Relaxed crystal structures

LaCoPd4 (P4/mmm), relaxed in PBE:
{"group": "P4/mmm", "cell": {"a": 4.161, "c": 11.884}, "sites": [["Co", "1a", 0, 0, 0], ["Co", "1c", 0.5, 0.5, 0], ["Pd", "4i", 0, 0.5, 0.1341], ["La", "2g", 0, 0, 0.3193], ["Pd", "2h", 0.5, 0.5, 0.3191], ["Pd", "2e", 0, 0.5, 0.5]]}

La2Co2As (R-3m), relaxed in PBE:
{"group": "R-3m", "cell": {"a": 4.096, "c": 24.042}, "sites": [["La", "6c", 0, 0, 0.0874], ["Co", "6c", 0, 0, 0.3325], ["As", "3b", 0, 0, 0.5]]}
